Relaxed structures: GaP0.5Sb0.5/In0.3125Al0.6875P on In0.3125Ga0.6875As(001)

Each layer is strained to the substrate's lattice, and an alloy is one quasirandom cell.

Bulk In0.3125Al0.6875P, strained in its (001) plane (11 Al, 5 In and 16 P atoms), relaxed in r2SCAN+rVV10:
32
Lattice="8.184 0 0 0 8.184 0 0 0 10.7523" pbc="T T T"
In 0.004 4.127 0.675
Al 4.093 4.125 0.671
In 0.006 8.147 0.671
In 4.088 8.151 0.668
P 6.038 4.206 2.045
P 2.147 4.093 2.106
P 6.138 8.077 2.134
P 2.048 0.002 2.194
Al 2.063 2.062 3.444
In 6.123 2.069 3.445
Al 2.064 6.124 3.434
Al 6.122 6.122 3.438
P 4.102 6.138 4.735
P 8.175 6.124 4.708
P 3.991 2.046 4.846
P 0.1 2.054 4.818
Al 0 4.12 6.043
Al 4.091 4.122 6.048
Al 0 8.151 6.048
Al 4.09 8.153 6.053
P 6.137 4.09 7.336
P 2.045 4.202 7.277
P 2.055 8.075 7.305
P 6.125 0 7.362
Al 6.121 6.121 8.649
In 2.065 2.062 8.659
Al 6.12 2.063 8.663
Al 2.06 6.122 8.655
P 0.007 6.135 9.875
P 8.083 2.046 9.99
P 4.081 6.037 9.964
P 4.193 2.146 10.077

A superlattice of the two layers (15 Al, 24 Ga, 9 In, 38 P and 10 Sb atoms), relaxed in r2SCAN:
96
Lattice="8.184 0 0 0 8.184 0 0 0 33.3619" pbc="T T T"
Ga 0.011 0.018 0.817
Ga 4.195 4.113 0.834
Ga 8.104 4.074 0.768
Ga 4.08 8.17 0.898
P 6.166 0.012 2.14
P 2.013 0.006 2.195
P 6.173 4.071 2.159
Sb 2.03 4.103 2.289
Ga 6.24 6.146 3.422
Ga 6.156 2.025 3.502
Ga 1.903 6.327 3.634
Ga 2.037 1.88 3.667
P 4.145 1.968 4.894
P 8.137 2 4.895
P 8.104 6.198 4.91
Sb 4.133 6.172 4.992
Ga 8.159 4.093 6.128
Ga 8.041 0.019 6.28
Ga 4.095 3.881 6.287
Ga 4.261 0.17 6.443
Sb 2.01 0.054 7.813
P 6.203 0.08 7.792
Sb 1.983 4.026 7.803
Sb 6.181 4.056 7.817
Ga 6.148 6.334 9.15
Ga 6.291 1.892 9.322
Ga 2.053 6.133 9.323
Ga 1.852 2.037 9.495
Sb 4.13 2.007 10.822
Sb 4.16 6.209 10.836
Sb 8.129 6.186 10.835
P 8.103 1.975 10.855
Ga 8.008 3.927 12.187
Ga 4.308 4.096 12.337
Ga 8.165 0.147 12.395
Ga 4.091 0.032 12.514
Sb 2.017 4.064 13.617
P 6.209 4.051 13.735
P 2.01 0.088 13.754
P 6.161 0.055 13.773
Ga 6.273 6.143 14.988
Ga 1.887 6.27 15.01
Ga 6.136 2.058 15.149
Ga 2.063 1.984 15.212
P 8.18 2.03 16.441
Sb 4.073 6.061 16.422
P 8.18 6.168 16.394
P 4.107 2.12 16.526
In 0.031 4.105 17.904
In 4.088 0.087 18.048
Al 4.066 3.976 18.024
In -0.001 8.178 17.954
P 6.065 4.162 19.322
P 2.117 4.059 19.437
P 2.02 0.01 19.53
P 6.161 8.102 19.466
Al 6.124 6.105 20.721
Al 2.037 2.049 20.801
In 6.154 2.074 20.8
Al 2.061 6.115 20.75
P 4.11 6.127 22.042
P 8.167 6.112 22.027
P 3.995 2.043 22.172
P 0.103 2.051 22.198
Al 4.093 4.119 23.379
Al 8.183 4.125 23.393
Al 4.095 8.144 23.379
Al 8.181 8.134 23.392
P 2.05 4.203 24.617
P 2.06 8.066 24.644
P 6.134 4.09 24.685
P 6.122 8.176 24.709
In 2.067 2.061 26.004
Al 6.121 2.059 26.018
Al 2.062 6.115 26.002
Al 6.122 6.117 26.005
P 0.013 6.129 27.232
P 4.078 6.03 27.313
P 8.087 2.046 27.351
P 4.193 2.145 27.437
In 0.004 4.128 28.804
Al 4.096 4.13 28.787
In 0.021 8.142 28.786
In 4.079 8.139 28.77
P 2.157 4.098 30.234
P 6.031 4.217 30.18
P 6.135 8.053 30.223
P 2.059 8.179 30.327
In 6.096 2.039 31.519
Al 2.079 2.066 31.565
Al 2.069 6.119 31.583
Al 6.123 6.141 31.583
P 0.076 2.047 32.867
P 8.179 6.133 32.85
P 4.106 6.155 32.902
P 4.009 2.036 32.975
